Relaxed surfaces of BaMn2P2 (I4/mmm)

Miller indices refer to the conventional cell with roughly a = 4.0 Å, c = 13.1 Å. A slab's termination, or an adsorbate's site, needn't be the most stable one. Unless it was free, the lattice is the bulk crystal's, which may come from another functional.

A (001) slab (4 Ba, 8 Mn and 8 P atoms), relaxed in r2SCAN:
20
Lattice="5.7079 0 0 0 5.7079 0 0 0 28.8723" pbc="T T F"
Ba 0 0 8.378
P 2.854 0 9.785
P 0 2.854 9.785
Mn 1.445 1.445 11.167
Mn 4.263 1.445 11.167
Mn 1.445 4.263 11.167
Mn 4.263 4.263 11.167
P 0 0 12.509
P 2.854 2.854 12.558
Ba 2.854 0 14.436
Ba 0 2.854 14.436
P 0 0 16.314
P 2.854 2.854 16.364
Mn 1.409 1.409 17.705
Mn 4.298 1.409 17.705
Mn 1.409 4.298 17.705
Mn 4.298 4.298 17.705
P 2.854 0 19.087
P 0 2.854 19.087
Ba 2.854 2.854 20.494

A (001) slab (2 Ba, 4 Mn and 4 P atoms), relaxed in r2SCAN with the first 4 atoms held:
10
Lattice="4.0361 0 0 0 4.0361 0 0 0 26.9697" pbc="T T F"
Mn 2.018 0 11.168
Mn 0 2.018 11.168
P 0 0 12.533
Ba 2.018 2.018 14.436
Ba 0 0 8.247
P 2.018 2.018 9.749
P 0 0 16.271
Mn 2.018 0 17.593
Mn 0 2.018 17.593
P 2.018 2.018 18.728
